Relaxed point defects in K4BaTa6Si4O26 (Amm2)

Each is one defect in a periodic cell, named by the atoms that it adds and removes. Nearby atoms may have rearranged, and its site needn't be the most stable one. Unless it was free, the lattice is the bulk crystal's, which may come from another functional.

W in place of one Ta atom (Ba3K12O78Si12Ta17W, atomic moments summing to 0.9 μB), loosely relaxed in r2SCAN:
123
Lattice="-7.7672 7.8325 -4.5573 -7.7672 -7.8325 -4.5573 -7.7672 0 9.1147" pbc="T T T"
Ta -13.573 -1.875 -6.18
Ta -13.573 1.873 -6.18
O -11.653 -2.197 -6.014
O -11.653 2.194 -6.014
O -17.601 -0.001 -5.664
O -13.473 -0.001 -5.664
O -9.834 -0.001 -5.661
K -11.648 -4.692 -4.519
K -7.772 -4.697 -4.542
K -11.648 4.69 -4.519
K -7.773 4.695 -4.542
O -13.828 -2.353 -4.202
O -9.476 -2.377 -4.217
O -13.827 2.353 -4.202
O -9.476 2.374 -4.217
Ba -15.534 -0.001 -3.644
Ba -7.784 -0.002 -3.644
O -9.857 -6.433 -3.513
O -9.857 6.431 -3.513
Si -13.273 -2.555 -2.703
O -11.648 -2.559 -2.708
Si -10.022 -2.57 -2.715
Si -5.508 -2.571 -2.712
Si -13.272 2.553 -2.703
O -11.647 2.557 -2.708
Si -10.022 2.568 -2.715
Si -5.508 2.568 -2.712
O -13.756 -3.986 -2.126
O -9.543 -4 -2.138
O -5.988 -3.999 -2.132
O -13.755 3.983 -2.125
O -9.543 3.998 -2.138
O -5.988 3.997 -2.131
O -17.227 -1.398 -1.772
O -9.461 -1.396 -1.769
O -6.078 -1.393 -1.776
O -17.227 1.395 -1.772
O -9.46 1.393 -1.768
O -6.078 1.391 -1.777
O -13.821 -1.378 -1.743
O -13.822 1.376 -1.744
O -7.768 -6.056 -1.644
Ta -9.732 -5.957 -1.628
Ta -9.732 5.954 -1.628
O -7.768 6.054 -1.644
O -11.652 -5.633 -1.463
O -11.652 5.63 -1.463
O -19.413 -0.002 -0.605
O -11.66 -0.002 -0.599
O -3.886 -0.001 -0.612
Ta -21.352 -0.001 -0.299
Ta -17.466 -0.001 -0.305
W -13.589 -0.001 -0.284
Ta -9.732 -0.001 -0.306
Ta -5.832 -0.001 -0.305
Ta -1.951 -0.001 -0.305
O -15.523 -0.002 -0.196
O -7.771 -0.001 -0.178
K -15.536 -3.136 0.02
K -11.665 -3.117 0.044
K -7.772 -3.149 0.022
K -15.536 3.134 0.02
K -11.665 3.115 0.043
K -7.772 3.147 0.022
O -13.822 -5.476 0.338
O -9.486 -5.454 0.336
O -13.822 5.475 0.338
O -9.486 5.452 0.336
O -17.616 -1.402 1.047
O -9.853 -1.403 1.047
O -5.68 -1.41 1.036
O -13.452 1.339 1.05
O -17.616 1.399 1.046
O -9.854 1.4 1.046
O -5.68 1.408 1.036
O -21.212 -1.401 1.051
O -13.452 -1.343 1.05
O -21.212 1.398 1.051
Si -13.275 -5.265 1.837
Si -10.025 -5.263 1.841
Si -13.275 5.262 1.837
Si -10.025 5.261 1.841
O -11.651 -5.274 1.853
O -11.651 5.271 1.853
O -17.316 -3.834 2.421
O -13.752 -3.816 2.382
O -9.546 -3.835 2.423
O -17.316 3.831 2.421
O -13.751 3.813 2.38
O -9.546 3.832 2.423
O -13.837 -6.423 2.804
O -13.837 6.419 2.806
Ta -17.495 -1.875 2.928
Ta -13.575 -1.876 2.942
Ta -9.729 -1.876 2.926
Ta -5.807 -1.88 2.923
O -15.535 -1.78 2.912
O -7.764 -1.784 2.905
O -15.535 1.778 2.912
O -7.764 1.781 2.904
Ta -17.496 1.872 2.929
Ta -13.575 1.873 2.943
Ta -9.729 1.873 2.926
Ta -5.807 1.877 2.923
O -11.651 -2.193 3.086
O -11.651 2.19 3.086
O -5.702 -0.001 3.431
O -13.468 -0.001 3.453
O -9.825 -0.001 3.455
K -11.644 -4.703 4.596
K -11.644 4.7 4.596
O -13.813 -2.387 4.891
O -9.482 -2.378 4.896
O -13.813 2.386 4.891
O -9.482 2.375 4.896
Ba -7.763 -0.002 5.461
O -11.651 -2.556 6.41
Si -10.024 -2.569 6.4
O -11.651 2.554 6.41
Si -10.024 2.567 6.4
O -9.459 1.396 7.35
O -9.46 -1.399 7.35
O -7.766 -0.001 8.935

Sb in place of one Ta atom (Ba3K12O78SbSi12Ta17), loosely relaxed in r2SCAN:
123
Lattice="-7.7672 7.8325 -4.5573 -7.7672 -7.8325 -4.5573 -7.7672 0 9.1147" pbc="T T T"
Ta -13.573 -1.879 -6.182
Ta -13.575 1.875 -6.183
O -11.652 -2.2 -6.009
O -11.652 2.197 -6.008
O -17.597 -0.003 -5.67
O -13.473 -0.001 -5.67
O -9.833 -0.003 -5.666
K -11.648 -4.683 -4.516
K -7.762 -4.686 -4.543
K -11.649 4.682 -4.514
K -7.761 4.681 -4.545
O -13.813 -2.367 -4.204
O -9.485 -2.377 -4.216
O -13.813 2.365 -4.203
O -9.483 2.372 -4.218
Ba -15.542 -0.003 -3.678
Ba -7.758 -0.001 -3.669
O -9.859 -6.43 -3.514
O -9.855 6.426 -3.514
Si -10.022 -2.559 -2.71
Si -5.51 -2.563 -2.726
Si -13.272 -2.544 -2.696
O -11.649 -2.517 -2.682
Si -13.271 2.541 -2.695
O -11.647 2.518 -2.685
Si -10.021 2.556 -2.711
Si -5.51 2.56 -2.726
O -5.986 -3.999 -2.152
O -5.987 3.996 -2.151
O -13.736 -3.981 -2.118
O -9.563 -3.998 -2.135
O -13.739 3.976 -2.116
O -9.558 3.993 -2.134
O -17.22 -1.399 -1.756
O -13.875 -1.362 -1.766
O -9.442 -1.395 -1.763
O -6.078 -1.397 -1.769
O -17.224 1.39 -1.76
O -13.871 1.354 -1.771
O -9.446 1.39 -1.763
O -6.076 1.392 -1.769
Ta -9.732 -5.96 -1.631
O -7.768 -6.048 -1.639
Ta -9.731 5.954 -1.631
O -7.768 6.044 -1.638
O -11.651 -5.643 -1.454
O -11.65 5.638 -1.456
O -19.401 -0.005 -0.6
O -11.665 -0.007 -0.622
O -3.886 -0.003 -0.608
Ta -21.331 -0.002 -0.301
Ta -17.445 -0.003 -0.297
Sb -13.58 -0.001 -0.329
Ta -9.712 -0.003 -0.303
Ta -5.81 -0.002 -0.305
Ta -1.927 -0.002 -0.3
O -7.777 0.001 -0.16
O -15.516 -0.001 -0.141
K -15.538 -3.158 0.017
K -11.619 -3.165 0.036
K -7.766 -3.15 0.021
K -7.767 3.147 0.022
K -15.535 3.152 0.021
K -11.621 3.164 0.036
O -13.821 -5.47 0.342
O -9.485 -5.465 0.343
O -13.82 5.472 0.343
O -9.486 5.463 0.343
O -21.205 -1.402 1.05
O -17.623 -1.405 1.049
O -13.442 -1.44 0.998
O -9.856 -1.407 1.045
O -5.679 -1.412 1.041
O -21.202 1.398 1.049
O -17.626 1.4 1.047
O -13.437 1.434 0.999
O -9.859 1.4 1.046
O -5.676 1.408 1.04
Si -13.276 -5.272 1.844
Si -10.024 -5.273 1.848
Si -13.275 5.268 1.845
Si -10.024 5.27 1.848
O -11.65 -5.285 1.856
O -11.65 5.286 1.859
O -17.316 -3.835 2.418
O -13.755 -3.84 2.42
O -9.55 -3.84 2.424
O -17.316 3.832 2.42
O -13.753 3.833 2.413
O -9.552 3.833 2.419
O -13.834 -6.442 2.8
O -13.838 6.433 2.804
Ta -17.496 -1.878 2.929
Ta -13.572 -1.875 2.891
Ta -9.732 -1.879 2.925
Ta -5.806 -1.881 2.925
O -15.535 -1.78 2.908
O -7.764 -1.797 2.909
O -15.535 1.776 2.905
O -7.765 1.794 2.906
Ta -17.497 1.872 2.927
Ta -13.573 1.87 2.893
Ta -9.732 1.873 2.926
Ta -5.809 1.875 2.925
O -11.651 -2.193 3.089
O -11.649 2.187 3.093
O -13.47 -0.003 3.404
O -9.82 -0.003 3.448
O -5.712 -0.003 3.438
K -11.647 -4.69 4.591
K -11.647 4.689 4.592
O -13.808 -2.36 4.88
O -9.483 -2.373 4.898
O -13.81 2.357 4.881
O -9.481 2.368 4.898
Ba -7.763 -0.001 5.461
O -11.651 -2.552 6.415
Si -10.025 -2.567 6.402
O -11.651 2.549 6.412
Si -10.025 2.563 6.402
O -9.457 -1.398 7.352
O -9.459 1.395 7.354
O -7.762 0 8.949

Sb in place of one Ta atom (Ba3K12O78SbSi12Ta17, charge +2), loosely relaxed in r2SCAN:
123
Lattice="-7.7672 7.8325 -4.5573 -7.7672 -7.8325 -4.5573 -7.7672 0 9.1147" pbc="T T T"
Ta -13.622 -2.007 -6.216
Sb -13.393 2.049 -6.211
O -14.981 0.866 -6.086
O -11.698 -2.033 -5.985
O -11.565 2.311 -5.938
O -17.61 0.02 -5.632
O -9.82 0.023 -5.634
O -13.706 0.093 -5.59
K -11.626 -4.722 -4.578
K -7.769 4.712 -4.559
K -11.602 4.798 -4.454
O -13.823 2.511 -4.318
O -13.759 -2.398 -4.223
O -9.501 -2.428 -4.197
O -9.389 2.375 -4.22
Ba -7.767 -0.027 -3.632
Ba -15.583 -0.064 -3.527
O -9.808 6.478 -3.473
O -9.758 -6.409 -3.431
Si -5.51 2.504 -2.772
Si -13.251 2.593 -2.788
O -11.63 2.552 -2.815
Si -13.247 -2.608 -2.705
Si -9.991 -2.639 -2.675
Si -5.516 -2.583 -2.714
Si -10.005 2.571 -2.744
O -11.621 -2.703 -2.649
O -13.716 4.007 -2.15
O -5.954 3.967 -2.181
O -9.448 -4.067 -2.082
O -13.807 -4.018 -2.137
O -6.178 -3.987 -2.146
O -9.572 4.014 -2.145
O -13.808 1.391 -1.869
O -13.79 -1.42 -1.765
O -17.282 1.409 -1.779
O -9.474 1.406 -1.764
O -6.074 1.382 -1.777
O -17.252 -1.425 -1.722
O -9.461 -1.441 -1.735
O -6.016 -1.407 -1.744
Ta -9.96 -5.957 -1.566
Ta -9.752 5.957 -1.599
O -7.771 6.006 -1.585
O -11.716 -5.606 -1.427
O -11.655 5.668 -1.447
O -19.411 -0.027 -0.596
O -11.648 -0.014 -0.641
O -3.867 0.072 -0.539
Ta -17.483 0.014 -0.288
Ta -13.577 0.024 -0.342
Ta -9.721 0.009 -0.307
Ta -5.821 0.009 -0.282
Ta -1.931 0.028 -0.276
Ta -21.33 0.051 -0.279
O -15.528 0.053 -0.271
O -7.767 0.017 -0.193
K -15.554 -3.124 0.034
K -7.812 3.133 0.025
K -15.528 3.167 -0.019
K -11.658 3.176 -0.033
K -7.781 -3.054 0.096
K -11.683 -3.022 0.085
O -13.888 -5.485 0.321
O -9.361 -5.488 0.301
O -13.822 5.497 0.369
O -9.503 5.463 0.365
O -13.494 -1.348 1.038
O -13.411 1.429 1.007
O -5.692 1.432 1.041
O -21.097 1.519 1.032
O -17.587 -1.36 1.077
O -9.849 -1.367 1.062
O -5.692 -1.377 1.066
O -21.253 -1.343 1.098
O -17.639 1.418 1.052
O -9.92 1.399 1.051
O -11.63 -5.268 1.677
Si -13.257 -5.257 1.788
Si -10.004 -5.257 1.786
O -11.663 5.238 1.877
Si -10.042 5.243 1.87
Si -13.286 5.272 1.874
O -17.428 -3.795 2.396
O -13.72 -3.816 2.359
O -9.557 -3.821 2.368
O -17.227 3.84 2.437
O -13.792 3.834 2.421
O -9.544 3.809 2.424
O -13.762 -6.41 2.797
O -15.514 1.731 2.839
Ta -13.578 -1.855 2.909
Ta -9.743 -1.859 2.935
O -7.778 -1.794 2.941
O -7.832 1.72 2.856
Ta -17.403 1.886 2.924
Ta -13.571 1.878 2.891
Ta -9.813 1.868 2.931
Ta -5.982 1.863 2.91
O -13.819 6.44 2.855
Ta -5.831 -1.86 2.952
Ta -17.496 -1.843 2.958
O -15.545 -1.803 2.954
O -11.661 -2.189 3.067
O -11.678 2.246 3.151
O -13.455 0.009 3.426
O -5.715 0.014 3.443
O -9.877 0.002 3.465
K -11.572 -4.651 4.452
K -15.53 -4.646 4.459
K -11.64 4.766 4.623
O -13.789 -2.376 4.893
O -9.54 -2.371 4.911
O -13.882 2.348 4.868
O -9.448 2.36 4.894
Ba -7.789 -0.011 5.504
O -11.664 2.508 6.326
Si -10.037 -2.594 6.427
Si -10.041 2.573 6.377
O -11.669 -2.728 6.465
O -9.536 -1.391 7.384
O -9.479 1.445 7.383
O -7.747 0.061 8.893

Sb in place of one Ta atom (Ba3K12O78SbSi12Ta17, charge -2), loosely relaxed in r2SCAN:
123
Lattice="-7.7672 7.8325 -4.5573 -7.7672 -7.8325 -4.5573 -7.7672 0 9.1147" pbc="T T T"
Sb -13.506 1.891 -6.16
Ta -13.573 -1.838 -6.071
O -11.623 -2.252 -6.038
O -11.412 2.502 -5.854
O -17.669 -0.01 -5.653
O -9.855 0.005 -5.676
O -13.463 -0.295 -5.105
K -11.66 -4.693 -4.547
K -7.808 -4.62 -4.505
K -7.717 4.727 -4.498
K -11.669 4.776 -4.458
O -13.791 -2.77 -4.244
O -9.502 -2.382 -4.217
O -9.31 2.324 -4.172
O -13.942 2.449 -4.158
Ba -7.734 -0.003 -3.693
Ba -15.593 0.054 -3.641
O -9.893 -6.419 -3.526
O -9.851 6.44 -3.502
O -11.638 2.531 -2.814
Si -13.301 -2.627 -2.726
O -11.67 -2.552 -2.693
Si -10.046 -2.569 -2.714
Si -5.486 -2.577 -2.686
Si -13.268 2.573 -2.715
Si -10.01 2.558 -2.74
Si -5.505 2.579 -2.742
O -6.005 4.032 -2.293
O -9.581 -4 -2.131
O -13.691 3.994 -2.057
O -9.588 4 -2.148
O -13.764 -3.981 -1.982
O -6.082 -3.914 -2.03
O -13.882 -1.376 -1.889
O -17.22 -1.411 -1.761
O -9.444 -1.4 -1.787
O -6.012 -1.321 -1.812
O -17.252 1.4 -1.754
O -13.78 1.4 -1.735
O -9.507 1.402 -1.736
O -6.064 1.446 -1.737
O -7.848 -6.107 -1.614
Ta -9.713 -5.973 -1.639
Ta -9.719 5.972 -1.617
O -7.791 6.047 -1.603
O -11.684 -5.647 -1.458
O -11.665 5.655 -1.454
O -19.397 -0.067 -0.638
O -11.652 -0.117 -0.636
O -3.894 -0.002 -0.591
Ta -13.598 -0.052 -0.334
Ta -17.507 0 -0.291
Ta -9.725 -0.018 -0.311
Ta -5.815 0.027 -0.299
Ta -1.93 0.009 -0.295
Ta -21.35 0.099 -0.29
O -15.53 0.003 -0.211
O -7.775 0.001 -0.211
K -15.575 -3.163 0.018
K -11.652 -3.179 0.022
K -7.784 -3.151 0.018
K -15.508 3.127 0.028
K -11.658 3.143 0.005
K -7.817 3.089 -0.021
O -13.84 -5.4 0.31
O -9.54 -5.45 0.344
O -9.512 5.434 0.343
O -13.831 5.503 0.369
O -21.24 1.696 0.583
O -13.497 -1.49 0.999
O -17.6 -1.41 1.044
O -9.834 -1.434 1.024
O -13.374 1.319 1.021
O -9.901 1.377 1.034
O -5.7 1.438 1.04
O -5.714 -1.381 1.059
O -17.646 1.393 1.052
O -21.194 -1.134 1.221
Si -13.312 -5.314 1.825
Si -10.058 -5.269 1.849
O -11.682 -5.286 1.872
Si -13.288 5.242 1.868
O -11.656 5.26 1.867
Si -10.032 5.254 1.855
O -13.729 3.756 2.332
O -9.553 -3.852 2.434
O -17.278 -3.834 2.398
O -9.537 3.82 2.413
O -17.1 3.853 2.355
O -13.795 -3.917 2.484
O -13.868 -6.624 2.557
Ta -17.518 -1.859 2.933
Ta -13.589 -1.922 2.911
Ta -9.732 -1.877 2.913
O -7.777 -1.814 2.92
O -15.463 1.726 2.896
Ta -13.551 1.822 2.9
O -7.788 1.755 2.885
Ta -17.462 1.913 2.943
Ta -9.727 1.866 2.921
Ta -5.802 1.886 2.941
O -13.861 6.318 2.9
O -11.653 -2.239 3.018
Ta -5.804 -1.859 2.951
O -15.529 -1.79 2.956
O -11.631 2.21 3.121
O -13.41 -0.062 3.404
O -9.863 -0.017 3.427
O -5.725 0.004 3.474
K -11.54 -4.598 4.548
K -11.765 4.804 4.658
O -13.739 -2.395 4.899
O -9.537 -2.35 4.886
O -13.783 2.272 4.876
O -9.465 2.342 4.895
Ba -7.788 -0.041 5.435
Si -9.99 -2.592 6.416
O -11.64 2.573 6.398
Si -10.015 2.575 6.391
O -11.619 -2.654 6.48
O -9.477 -1.392 7.353
O -9.476 1.397 7.35
O -7.788 -0.002 8.939

Sb in place of one Ta atom (Ba3K12O78SbSi12Ta17, charge -1, atomic moments summing to 0.9 μB), loosely relaxed in r2SCAN:
123
Lattice="-7.7672 7.8325 -4.5573 -7.7672 -7.8325 -4.5573 -7.7672 0 9.1147" pbc="T T T"
Ta -13.568 -1.85 -6.155
Sb -13.554 1.904 -6.162
O -11.637 -2.22 -6.022
O -11.542 2.364 -5.945
O -17.646 -0.014 -5.66
O -9.843 0 -5.673
O -13.462 -0.082 -5.483
K -11.657 -4.687 -4.526
K -7.763 -4.676 -4.521
K -11.662 4.72 -4.497
K -7.745 4.695 -4.533
O -13.825 -2.485 -4.221
O -9.481 -2.376 -4.216
O -9.402 2.347 -4.199
O -13.935 2.418 -4.166
Ba -15.539 0.023 -3.666
Ba -7.755 0.006 -3.664
O -9.882 -6.428 -3.523
O -9.861 6.431 -3.513
O -11.653 2.53 -2.774
Si -13.283 -2.584 -2.713
O -11.655 -2.558 -2.706
Si -10.028 -2.573 -2.714
Si -5.507 -2.568 -2.7
Si -13.282 2.567 -2.707
Si -10.024 2.558 -2.729
Si -5.504 2.575 -2.716
O -5.991 4.01 -2.176
O -13.757 -3.993 -2.082
O -9.558 -4.007 -2.14
O -6.104 -3.921 -2.065
O -13.717 3.993 -2.078
O -9.577 3.995 -2.143
O -17.212 -1.405 -1.767
O -13.848 -1.387 -1.797
O -9.455 -1.406 -1.765
O -6.033 -1.331 -1.807
O -17.231 1.395 -1.762
O -9.484 1.396 -1.752
O -13.813 1.394 -1.739
O -6.073 1.421 -1.748
O -7.812 -6.138 -1.646
Ta -9.709 -5.971 -1.635
Ta -9.725 5.963 -1.627
O -7.78 6.052 -1.649
O -11.661 -5.644 -1.457
O -11.659 5.643 -1.457
O -19.407 -0.037 -0.633
O -11.649 -0.039 -0.615
O -3.887 0.002 -0.603
Ta -21.35 0.039 -0.291
Ta -17.49 -0.004 -0.305
Ta -13.591 -0.018 -0.306
Ta -9.718 -0.007 -0.305
Ta -5.817 0.01 -0.304
Ta -1.94 0.004 -0.299
O -15.531 -0.003 -0.178
O -7.77 -0.004 -0.188
K -11.645 -3.16 0.029
K -15.547 -3.15 0.021
K -7.778 -3.144 0.026
K -15.528 3.145 0.03
K -11.647 3.142 0.014
K -7.773 3.143 0.005
O -9.511 -5.456 0.338
O -13.824 -5.433 0.327
O -9.486 5.446 0.337
O -13.824 5.476 0.35
O -21.203 1.513 0.886
O -17.619 -1.408 1.043
O -13.457 -1.436 1.031
O -9.852 -1.413 1.038
O -5.692 -1.4 1.046
O -17.634 1.392 1.043
O -13.413 1.376 1.042
O -9.869 1.393 1.041
O -5.685 1.416 1.042
O -21.198 -1.342 1.081
Si -13.289 -5.278 1.837
Si -10.035 -5.271 1.844
Si -10.021 5.261 1.843
O -11.662 -5.287 1.867
Si -13.275 5.265 1.85
O -11.647 5.278 1.853
O -13.767 -3.859 2.445
O -17.291 -3.835 2.417
O -9.552 -3.843 2.425
O -17.204 3.843 2.389
O -13.734 3.813 2.395
O -9.541 3.829 2.417
O -13.865 -6.495 2.711
O -13.85 6.407 2.819
Ta -17.5 -1.871 2.931
Ta -13.572 -1.889 2.926
Ta -9.726 -1.876 2.924
Ta -5.802 -1.872 2.937
O -15.527 -1.776 2.927
O -7.77 -1.794 2.91
O -15.503 1.764 2.91
O -7.771 1.769 2.908
Ta -17.49 1.889 2.931
Ta -13.564 1.862 2.923
Ta -9.723 1.871 2.927
Ta -5.793 1.878 2.933
O -11.647 -2.21 3.07
O -11.638 2.2 3.111
O -13.445 -0.018 3.438
O -9.84 -0.006 3.443
O -5.712 0.001 3.458
K -11.598 -4.65 4.568
K -11.674 4.713 4.603
O -13.778 -2.384 4.893
O -9.51 -2.364 4.892
O -13.798 2.351 4.893
O -9.474 2.364 4.899
Ba -7.766 -0.017 5.459
O -11.644 -2.629 6.446
Si -10.014 -2.583 6.407
O -11.642 2.563 6.418
Si -10.016 2.569 6.402
O -9.48 -1.393 7.35
O -9.457 1.395 7.352
O -7.774 -0.015 8.946

Ce in place of one Ta atom (Ba3CeK12O78Si12Ta17, charge -1), loosely relaxed in r2SCAN:
123
Lattice="-7.7672 7.8325 -4.5573 -7.7672 -7.8325 -4.5573 -7.7672 0 9.1147" pbc="T T T"
Ce -13.514 1.823 -6.197
Ta -13.575 -1.88 -6.11
O -11.632 -2.244 -6.048
O -11.464 2.397 -5.926
O -17.715 -0.021 -5.653
O -9.838 0.001 -5.687
O -13.41 -0.217 -5.265
K -11.663 -4.679 -4.554
K -7.78 -4.638 -4.519
K -11.672 4.743 -4.493
K -7.744 4.698 -4.525
O -13.798 -2.663 -4.241
O -9.498 -2.383 -4.219
O -9.382 2.341 -4.194
O -14.004 2.428 -4.068
Ba -7.752 0.01 -3.67
Ba -15.572 0.045 -3.639
O -9.922 -6.424 -3.528
O -9.841 6.434 -3.512
O -11.665 2.56 -2.783
Si -13.287 -2.609 -2.72
O -11.657 -2.577 -2.69
Si -10.03 -2.585 -2.712
Si -5.491 -2.502 -2.709
Si -13.297 2.592 -2.653
Si -10.035 2.565 -2.738
Si -5.506 2.583 -2.738
O -6.002 4.045 -2.283
O -9.576 4.001 -2.151
O -9.555 -4.02 -2.14
O -6.098 -3.836 -2.076
O -13.781 -3.974 -2.018
O -13.716 4.017 -2.011
O -13.856 -1.362 -1.87
O -17.211 -1.415 -1.769
O -9.443 -1.412 -1.776
O -6.013 -1.251 -1.834
O -17.244 1.396 -1.763
O -9.516 1.4 -1.751
O -7.89 -6.235 -1.659
O -13.787 1.421 -1.664
O -6.067 1.48 -1.711
Ta -9.77 -5.985 -1.638
Ta -9.733 5.966 -1.623
O -7.779 6.072 -1.609
O -11.663 5.644 -1.463
O -11.696 -5.616 -1.441
O -19.401 -0.079 -0.646
O -11.647 -0.104 -0.621
O -3.887 0.001 -0.596
Ta -17.485 -0.01 -0.309
Ta -13.583 -0.043 -0.318
Ta -9.714 -0.014 -0.315
Ta -5.81 0.039 -0.295
Ta -1.934 0.01 -0.299
Ta -21.344 0.055 -0.331
O -15.531 -0.016 -0.193
O -7.77 0.017 -0.198
K -15.568 -3.157 0.019
K -11.635 -3.161 0.03
K -7.773 -3.149 0.02
K -15.513 3.145 0.036
K -11.655 3.143 0.015
K -7.808 3.112 -0.003
O -9.52 -5.46 0.332
O -13.851 -5.395 0.322
O -9.503 5.437 0.334
O -13.831 5.528 0.373
O -21.16 1.62 0.686
O -13.482 -1.484 1.005
O -17.615 -1.409 1.042
O -9.828 -1.422 1.027
O -13.381 1.328 1.049
O -17.636 1.39 1.039
O -9.898 1.38 1.038
O -5.702 -1.377 1.054
O -5.687 1.446 1.051
O -21.198 -1.174 1.187
Si -13.298 -5.295 1.828
Si -10.042 -5.27 1.838
Si -10.028 5.253 1.844
O -11.669 -5.287 1.854
Si -13.282 5.25 1.861
O -11.653 5.271 1.865
O -13.736 3.777 2.346
O -17.284 -3.837 2.402
O -9.55 -3.847 2.425
O -17.171 3.849 2.369
O -9.542 3.819 2.408
O -13.772 -3.9 2.496
O -13.86 -6.578 2.609
Ta -17.503 -1.879 2.93
Ta -13.578 -1.907 2.91
Ta -9.725 -1.873 2.911
O -15.531 -1.789 2.928
O -7.772 -1.779 2.92
Ta -5.803 -1.847 2.949
O -15.478 1.75 2.897
Ta -13.531 1.842 2.912
O -7.791 1.755 2.893
Ta -17.426 1.889 2.919
Ta -9.729 1.868 2.92
Ta -5.822 1.898 2.944
O -13.856 6.335 2.893
O -11.649 -2.217 3.029
O -11.637 2.222 3.131
O -13.429 -0.036 3.41
O -9.867 -0.008 3.433
O -5.712 0.021 3.478
K -11.539 -4.574 4.531
K -11.736 4.778 4.636
O -9.519 -2.352 4.886
O -13.753 -2.336 4.881
O -13.805 2.293 4.886
O -9.469 2.352 4.892
Ba -7.792 -0.021 5.44
Si -9.997 -2.573 6.41
O -11.645 2.58 6.394
Si -10.019 2.571 6.388
O -11.626 -2.595 6.457
O -9.475 1.397 7.348
O -9.455 -1.39 7.356
O -7.773 0.023 8.948

Ce in place of one Ta atom (Ba3CeK12O78Si12Ta17, charge +1), loosely relaxed in r2SCAN:
123
Lattice="-7.7672 7.8325 -4.5573 -7.7672 -7.8325 -4.5573 -7.7672 0 9.1147" pbc="T T T"
Ta -13.57 -1.884 -6.26
O -11.622 -2.17 -6.237
Ta -13.562 1.886 -6.237
O -11.65 2.192 -6.075
O -17.59 -0.006 -5.706
O -13.481 -0.007 -5.718
O -9.803 0.006 -5.702
K -11.639 -4.652 -4.473
K -7.803 -4.625 -4.496
K -11.647 4.614 -4.522
K -7.797 4.641 -4.544
O -13.629 -2.544 -4.368
O -13.728 2.489 -4.32
O -9.654 -2.354 -4.226
O -9.597 2.423 -4.232
Ba -15.557 0.011 -3.811
Ba -7.754 -0.038 -3.688
O -9.907 -6.435 -3.518
O -9.909 6.421 -3.511
Si -13.334 -2.641 -2.794
Si -13.293 2.557 -2.766
Si -10.109 -2.512 -2.685
Si -5.493 -2.54 -2.707
Si -10.041 2.542 -2.691
Si -5.483 2.537 -2.654
O -11.668 2.474 -2.615
O -11.738 -2.362 -2.518
O -6.019 3.997 -2.252
O -13.687 -4.097 -2.222
O -5.973 -4.012 -2.244
O -9.671 -3.976 -2.145
O -13.735 3.984 -2.14
O -9.583 3.985 -2.113
O -14.225 -1.558 -2.019
O -14.014 1.356 -1.994
O -9.427 -1.375 -1.766
O -9.317 1.394 -1.819
O -7.773 -6.01 -1.676
O -6.08 -1.432 -1.698
O -17.169 -1.321 -1.731
O -17.121 1.387 -1.707
O -6.084 1.399 -1.7
O -7.764 6.031 -1.653
Ta -9.732 -5.969 -1.644
Ta -9.743 5.933 -1.628
O -11.639 -5.697 -1.385
O -11.645 5.626 -1.398
O -3.879 -0.002 -0.703
O -19.457 -0.037 -0.636
O -11.477 0.33 -0.618
Ce -13.476 -0.183 -0.463
Ta -21.518 -0.014 -0.304
Ta -17.694 0.047 -0.325
Ta -9.616 0.031 -0.302
Ta -5.793 -0.027 -0.259
Ta -2.022 -0.013 -0.304
O -7.701 -0.019 -0.115
K -15.63 3.306 -0.083
K -15.557 -3.315 -0.019
K -7.759 -3.156 -0.001
K -7.73 3.161 -0.04
K -11.527 -3.341 0.054
K -11.677 3.134 0.088
O -9.467 -5.506 0.362
O -13.758 -5.396 0.373
O -13.798 5.412 0.36
O -9.461 5.495 0.369
O -15.068 0.707 0.719
O -13.453 -1.835 0.996
O -21.234 -1.443 0.967
O -9.885 -1.381 1.016
O -17.424 -1.342 0.984
O -21.2 1.395 0.987
O -17.673 1.414 1.026
O -9.683 1.477 1.019
O -13.933 1.61 0.961
O -5.599 -1.423 1.077
O -5.606 1.343 1.094
O -11.613 -5.422 1.939
Si -13.243 -5.33 1.898
Si -9.989 -5.308 1.875
Si -13.257 5.279 1.872
Si -9.998 5.327 1.88
O -11.629 5.385 1.906
O -17.275 -3.831 2.386
O -9.581 -3.837 2.4
O -17.304 3.836 2.372
O -13.677 3.845 2.497
O -9.569 3.884 2.477
O -13.874 -6.555 2.731
O -13.684 -3.973 2.654
O -13.903 6.43 2.791
Ta -13.566 -1.956 2.883
Ta -17.47 -1.865 2.9
Ta -9.739 -1.855 2.903
Ta -5.803 -1.911 2.949
O -7.764 -1.82 2.902
Ta -17.496 1.892 2.931
Ta -9.699 1.892 2.893
O -11.675 2.107 2.855
O -15.527 -1.853 2.983
O -7.749 1.811 2.999
Ta -5.78 1.831 2.968
Ta -13.599 1.888 3.011
O -11.634 -2.179 3.122
O -15.55 1.864 3.089
O -13.483 -0.013 3.204
O -9.815 0.016 3.394
O -5.727 -0.032 3.497
K -11.677 -4.609 4.625
K -11.607 4.658 4.631
O -9.495 -2.309 4.896
O -13.787 -2.248 4.921
O -13.686 2.236 4.932
O -9.607 2.35 4.886
Ba -7.795 -0.016 5.415
Si -10.014 -2.545 6.403
Si -10.016 2.556 6.43
O -11.636 -2.52 6.456
O -11.636 2.555 6.548
O -9.422 -1.402 7.376
O -9.411 1.389 7.363
O -7.821 0.003 9.029
